Relaxed surfaces of RaSrSi2N4 (P21/c)

Miller indices refer to the conventional cell with roughly a = 11.4 Å, b = 7.5 Å, c = 5.6 Å, beta = 92.0°. A slab's termination, or an adsorbate's site, needn't be the most stable one. Unless it was free, the lattice is the bulk crystal's, which may come from another functional.

A (100) slab (16 N, 4 Ra, 8 Si and 4 Sr atoms), relaxed in r2SCAN+rVV10:
32
Lattice="5.5747 0 0 0 7.4909 0 0 0 25.2667" pbc="T T F"
Ra 4.589 0.366 7.977
Ra 1.801 3.379 7.977
N 1.694 0.647 8.789
N 4.482 3.099 8.789
N 0.427 5.549 8.913
N 3.214 5.687 8.913
Si 4.568 4.757 9.39
Si 1.78 6.48 9.39
Si 1.549 1.084 10.503
Si 4.336 2.661 10.503
N 5.55 1.575 11.036
N 2.763 2.171 11.036
N 4.541 4.319 11.114
N 1.754 6.917 11.114
Sr 1.534 4.364 11.758
Sr 4.322 6.872 11.758
Sr 1.409 0.619 13.509
Sr 4.196 3.127 13.509
N 3.976 0.573 14.152
N 1.189 3.172 14.152
N 2.967 5.32 14.231
N 0.18 5.916 14.231
Si 1.394 4.83 14.764
Si 4.182 6.407 14.764
Si 3.95 1.011 15.877
Si 1.162 2.734 15.877
N 2.516 1.804 16.353
N 5.303 1.942 16.353
N 1.248 4.392 16.477
N 4.036 6.844 16.477
Ra 3.929 4.112 17.29
Ra 1.142 7.125 17.29

A (100) slab (32 N, 8 Ra, 16 Si and 8 Sr atoms), relaxed in r2SCAN+rVV10 with the first 36 atoms held:
64
Lattice="5.5747 0 0 0 7.4909 0 0 0 36.618" pbc="T T F"
Sr 1.485 4.248 11.722
Sr 4.273 6.988 11.722
Sr 1.458 0.503 13.544
Sr 4.245 3.242 13.544
N 4.188 0.627 14.162
N 1.4 3.119 14.162
N 2.872 5.557 14.186
N 0.085 5.68 14.186
Si 1.441 4.803 14.752
Si 4.228 6.433 14.752
Si 4.184 1.049 15.88
Si 1.397 2.696 15.88
N 2.783 1.86 16.438
N 5.571 1.886 16.438
N 1.412 4.361 16.469
N 4.199 6.875 16.469
Ra 4.181 4.229 17.307
Ra 1.394 7.008 17.307
Ra 4.181 0.483 19.311
Ra 1.393 3.262 19.311
N 1.376 0.616 20.149
N 4.163 3.13 20.149
N 0.004 5.605 20.18
N 2.791 5.631 20.18
Si 4.178 4.795 20.738
Si 1.39 6.441 20.738
Si 1.346 1.057 21.866
Si 4.134 2.688 21.866
N 5.49 1.811 22.432
N 2.703 1.934 22.432
N 4.174 4.372 22.456
N 1.387 6.864 22.456
Sr 1.33 4.248 23.074
Sr 4.117 6.988 23.074
Sr 1.302 0.503 24.896
Sr 4.089 3.242 24.896
Ra 4.469 0.366 7.954
Ra 1.681 3.38 7.954
N 1.608 0.65 8.787
N 4.396 3.095 8.787
N 0.296 5.57 8.874
N 3.083 5.666 8.874
Si 4.449 4.764 9.375
Si 1.661 6.472 9.375
Si 1.525 1.072 10.51
Si 4.313 2.674 10.51
N 0.034 1.71 11.072
N 2.821 2.036 11.072
N 4.428 4.347 11.099
N 1.64 6.89 11.099
N 3.934 0.601 25.519
N 1.147 3.144 25.519
N 2.753 5.455 25.546
N 5.541 5.781 25.546
Si 1.262 4.817 26.108
Si 4.049 6.419 26.108
Si 3.913 1.019 27.243
Si 1.126 2.727 27.243
N 2.491 1.825 27.744
N 5.279 1.921 27.744
N 1.179 4.395 27.831
N 3.966 6.841 27.831
Ra 3.893 4.111 28.664
Ra 1.106 7.125 28.664
